Relaxed structures from a DFT study of N2O adsorbed on Ni(111)

They can include metastable forms and reference structures, such as a clean host or a free molecule. Learned potentials proposed many of the starting structures, and made any amorphous part.

A slab (N2Ni64O, net moment 39.2 μB), relaxed in rev-vdW-DF2 with the first 32 atoms held:
67
Lattice="9.8909 0 0 -4.9455 8.5658 0 0 0 22.5" pbc="T T F"
Ni 0 0 6
Ni 2.473 0 6
Ni 4.946 0 6
Ni 7.418 0 6
Ni -1.236 2.141 6
Ni 1.236 2.141 6
Ni 3.709 2.141 6
Ni 6.182 2.141 6
Ni -2.473 4.283 6
Ni 0 4.283 6
Ni 2.473 4.283 6
Ni 4.946 4.283 6
Ni -3.709 6.424 6
Ni -1.236 6.424 6
Ni 1.236 6.424 6
Ni 3.709 6.424 6
Ni 0 1.428 8.019
Ni 2.473 1.428 8.019
Ni 4.946 1.428 8.019
Ni 7.418 1.428 8.019
Ni -1.236 3.569 8.019
Ni 1.236 3.569 8.019
Ni 3.709 3.569 8.019
Ni 6.182 3.569 8.019
Ni -2.473 5.71 8.019
Ni 0 5.71 8.019
Ni 2.473 5.71 8.019
Ni 4.946 5.71 8.019
Ni -3.709 7.852 8.019
Ni -1.236 7.852 8.019
Ni 1.236 7.852 8.019
Ni 3.709 7.852 8.019
Ni 1.238 0.712 10.025
Ni 3.716 0.716 10.029
Ni 8.657 0.713 10.02
Ni 0.01 2.858 10.023
Ni 2.484 2.858 10.028
Ni 7.427 2.854 10.038
Ni -1.228 4.993 10.034
Ni 3.705 4.992 10.024
Ni 6.191 4.994 10.034
Ni -2.47 7.136 10.025
Ni 0.007 7.143 10.027
Ni 2.465 7.138 10.026
Ni 4.94 7.134 10.018
Ni 6.189 0.737 10.061
Ni 4.97 2.849 10.057
Ni 1.214 4.984 10.067
Ni 2.482 0.004 12.026
Ni 4.952 0.005 12.03
Ni -1.181 2.051 12.019
Ni 1.29 2.119 12.011
Ni 3.712 2.142 12.026
Ni 2.466 4.285 12.027
Ni 4.907 4.31 12.013
Ni -2.531 4.389 12.047
Ni 1.234 6.426 12.033
Ni 3.698 6.427 12.022
Ni -3.732 6.467 12.013
Ni -1.229 6.479 12.017
Ni -4.933 8.545 12.015
Ni 2.48 8.543 12.021
Ni 6.182 2.14 12.181
Ni 0.002 4.298 12.171
N -1.262 3.414 13.238
O 6.627 2.72 13.97
N 7.557 3.686 13.957

A slab (N2Ni64O, net moment 39.6 μB), relaxed in rev-vdW-DF2 with the first 32 atoms held:
67
Lattice="9.8909 0 0 -4.9455 8.5658 0 0 0 22.5" pbc="T T F"
Ni 0 0 6
Ni 2.473 0 6
Ni 4.946 0 6
Ni 7.418 0 6
Ni -1.236 2.141 6
Ni 1.236 2.141 6
Ni 3.709 2.141 6
Ni 6.182 2.141 6
Ni -2.473 4.283 6
Ni 0 4.283 6
Ni 2.473 4.283 6
Ni 4.946 4.283 6
Ni -3.709 6.424 6
Ni -1.236 6.424 6
Ni 1.236 6.424 6
Ni 3.709 6.424 6
Ni 0 1.428 8.019
Ni 2.473 1.428 8.019
Ni 4.946 1.428 8.019
Ni 7.418 1.428 8.019
Ni -1.236 3.569 8.019
Ni 1.236 3.569 8.019
Ni 3.709 3.569 8.019
Ni 6.182 3.569 8.019
Ni -2.473 5.71 8.019
Ni 0 5.71 8.019
Ni 2.473 5.71 8.019
Ni 4.946 5.71 8.019
Ni -3.709 7.852 8.019
Ni -1.236 7.852 8.019
Ni 1.236 7.852 8.019
Ni 3.709 7.852 8.019
Ni 3.711 0.722 10.028
Ni 6.186 0.721 10.027
Ni 0.004 2.848 10.033
Ni 2.474 2.842 10.031
Ni 7.425 2.842 10.031
Ni -1.234 4.994 10.025
Ni 1.242 4.994 10.025
Ni 3.718 4.98 10.024
Ni 6.182 4.98 10.024
Ni -2.466 7.137 10.015
Ni 0.003 7.144 10.02
Ni 2.474 7.137 10.016
Ni 4.949 7.14 10.024
Ni 1.222 0.696 10.068
Ni 8.676 0.697 10.069
Ni 4.95 2.883 10.082
Ni 2.502 0 12.018
Ni 4.948 0.002 12.025
Ni 7.394 0.001 12.017
Ni -1.23 2.132 12.036
Ni 1.238 2.13 12.034
Ni 3.713 2.142 12.04
Ni 6.186 2.142 12.039
Ni -2.43 4.251 12.014
Ni 0.004 4.274 12.028
Ni 2.438 4.252 12.015
Ni -3.643 6.417 11.979
Ni -1.215 6.42 12.011
Ni 1.22 6.421 12.011
Ni 3.648 6.414 11.978
Ni 4.949 4.285 12.229
Ni 4.949 8.549 12.238
N 4.962 5.888 13.275
O 4.932 7.919 14.121
N 4.908 6.636 14.326

A slab (N2Ni64O, net moment 39.5 μB), relaxed in rev-vdW-DF2 with the first 32 atoms held:
67
Lattice="9.8909 0 0 -4.9455 8.5658 0 0 0 22.5" pbc="T T F"
Ni 0 0 6
Ni 2.473 0 6
Ni 4.946 0 6
Ni 7.418 0 6
Ni -1.236 2.141 6
Ni 1.236 2.141 6
Ni 3.709 2.141 6
Ni 6.182 2.141 6
Ni -2.473 4.283 6
Ni 0 4.283 6
Ni 2.473 4.283 6
Ni 4.946 4.283 6
Ni -3.709 6.424 6
Ni -1.236 6.424 6
Ni 1.236 6.424 6
Ni 3.709 6.424 6
Ni 0 1.428 8.019
Ni 2.473 1.428 8.019
Ni 4.946 1.428 8.019
Ni 7.418 1.428 8.019
Ni -1.236 3.569 8.019
Ni 1.236 3.569 8.019
Ni 3.709 3.569 8.019
Ni 6.182 3.569 8.019
Ni -2.473 5.71 8.019
Ni 0 5.71 8.019
Ni 2.473 5.71 8.019
Ni 4.946 5.71 8.019
Ni -3.709 7.852 8.019
Ni -1.236 7.852 8.019
Ni 1.236 7.852 8.019
Ni 3.709 7.852 8.019
Ni 1.245 0.71 10.046
Ni 3.705 0.704 10.049
Ni 6.182 0.712 10.026
Ni 8.66 0.711 10.026
Ni 0.003 2.848 10.029
Ni 2.478 2.849 10.017
Ni 4.954 2.854 10.013
Ni 7.422 2.859 10.02
Ni -1.23 5.003 10.02
Ni 6.186 5.003 10.019
Ni 0.008 7.131 10.031
Ni 2.476 7.131 10.03
Ni 4.947 7.13 10.028
Ni 1.255 4.982 10.058
Ni 3.697 4.978 10.057
Ni -2.469 7.163 10.064
Ni 3.818 2.138 12.018
Ni 6.215 2.138 12.018
Ni 8.622 2.138 12.013
Ni 1.147 2.158 12.041
Ni -2.467 4.289 12.02
Ni -0.04 4.307 12.017
Ni 4.998 4.302 12.01
Ni -3.707 6.422 12.022
Ni -1.227 6.423 12.029
Ni 1.248 6.414 12.034
Ni 3.705 6.412 12.028
Ni 0.033 8.546 12.026
Ni 4.914 8.54 12.011
Ni 2.474 8.554 12.027
Ni 2.468 4.272 12.191
Ni -2.457 8.55 12.181
N 2.607 2.726 13.267
O 2.208 0.639 13.975
N 1.84 1.928 13.976

A slab (N2Ni64O, net moment 39.6 μB), relaxed in rev-vdW-DF2 with the first 32 atoms held:
67
Lattice="9.8909 0 0 -4.9455 8.5658 0 0 0 22.5" pbc="T T F"
Ni 0 0 6
Ni 2.473 0 6
Ni 4.946 0 6
Ni 7.418 0 6
Ni -1.236 2.141 6
Ni 1.236 2.141 6
Ni 3.709 2.141 6
Ni 6.182 2.141 6
Ni -2.473 4.283 6
Ni 0 4.283 6
Ni 2.473 4.283 6
Ni 4.946 4.283 6
Ni -3.709 6.424 6
Ni -1.236 6.424 6
Ni 1.236 6.424 6
Ni 3.709 6.424 6
Ni 0 1.428 8.019
Ni 2.473 1.428 8.019
Ni 4.946 1.428 8.019
Ni 7.418 1.428 8.019
Ni -1.236 3.569 8.019
Ni 1.236 3.569 8.019
Ni 3.709 3.569 8.019
Ni 6.182 3.569 8.019
Ni -2.473 5.71 8.019
Ni 0 5.71 8.019
Ni 2.473 5.71 8.019
Ni 4.946 5.71 8.019
Ni -3.709 7.852 8.019
Ni -1.236 7.852 8.019
Ni 1.236 7.852 8.019
Ni 3.709 7.852 8.019
Ni 3.709 0.711 9.999
Ni 6.191 0.724 10.048
Ni 8.669 0.712 10.031
Ni -0.004 2.848 10.023
Ni 4.964 2.849 10.048
Ni 2.47 2.859 10.008
Ni -1.241 4.99 10.023
Ni 1.235 4.991 10.022
Ni 3.717 4.992 10.027
Ni 6.191 5.003 10.031
Ni 0.006 7.129 10.009
Ni 2.477 7.139 10.026
Ni 4.954 7.139 10.033
Ni 1.262 0.704 10.069
Ni 7.402 2.84 10.075
Ni -2.463 7.16 10.068
Ni -1.23 2.135 12.033
Ni 1.206 2.167 12.014
Ni 3.675 2.182 11.977
Ni -2.473 4.285 12.032
Ni 0 4.279 12.021
Ni 2.47 4.298 12.012
Ni 4.952 4.309 12.02
Ni -3.699 6.437 12.039
Ni -1.224 6.379 12.016
Ni 1.253 6.408 12.012
Ni 3.719 6.425 12.029
Ni 0.022 8.508 11.977
Ni 2.504 8.549 12.019
Ni -4.927 8.561 12.039
Ni 6.19 2.141 12.235
Ni 2.497 0.01 12.253
N 3.903 0.83 13.291
O 5.675 1.832 14.126
N 4.57 1.18 14.334

A slab (N2Ni64O, net moment 39.6 μB), relaxed in rev-vdW-DF2 with the first 32 atoms held:
67
Lattice="9.8909 0 0 -4.9455 8.5658 0 0 0 22.5" pbc="T T F"
Ni 0 0 6
Ni 2.473 0 6
Ni 4.946 0 6
Ni 7.418 0 6
Ni -1.236 2.141 6
Ni 1.236 2.141 6
Ni 3.709 2.141 6
Ni 6.182 2.141 6
Ni -2.473 4.283 6
Ni 0 4.283 6
Ni 2.473 4.283 6
Ni 4.946 4.283 6
Ni -3.709 6.424 6
Ni -1.236 6.424 6
Ni 1.236 6.424 6
Ni 3.709 6.424 6
Ni 0 1.428 8.019
Ni 2.473 1.428 8.019
Ni 4.946 1.428 8.019
Ni 7.418 1.428 8.019
Ni -1.236 3.569 8.019
Ni 1.236 3.569 8.019
Ni 3.709 3.569 8.019
Ni 6.182 3.569 8.019
Ni -2.473 5.71 8.019
Ni 0 5.71 8.019
Ni 2.473 5.71 8.019
Ni 4.946 5.71 8.019
Ni -3.709 7.852 8.019
Ni -1.236 7.852 8.019
Ni 1.236 7.852 8.019
Ni 3.709 7.852 8.019
Ni 1.232 0.714 10.009
Ni 3.712 0.715 9.999
Ni 6.193 0.714 10.01
Ni 8.659 0.718 10.022
Ni 0.005 2.863 10.023
Ni 7.422 2.863 10.023
Ni 1.246 4.985 10.031
Ni 3.713 4.989 10.033
Ni 6.181 4.986 10.031
Ni -2.458 7.125 10.048
Ni -0.004 7.125 10.048
Ni 2.474 7.134 10.026
Ni 4.954 7.134 10.027
Ni 2.495 2.838 10.069
Ni 4.931 2.837 10.069
Ni -1.231 5.019 10.075
Ni 2.421 0.009 11.977
Ni 5.008 0.01 11.977
Ni -1.232 2.144 12.022
Ni 1.2 2.155 12.014
Ni 6.227 2.154 12.016
Ni 0.01 4.28 12.033
Ni 2.487 4.269 12.039
Ni 4.94 4.268 12.039
Ni 7.416 4.282 12.032
Ni 1.267 6.405 12.019
Ni 3.714 6.416 12.029
Ni 6.163 6.406 12.02
Ni 2.495 8.559 12.012
Ni 4.932 8.561 12.012
Ni -1.231 6.417 12.235
Ni 3.713 2.115 12.253
N 3.705 0.488 13.291
O -1.217 7.018 14.126
N -1.205 8.3 14.334
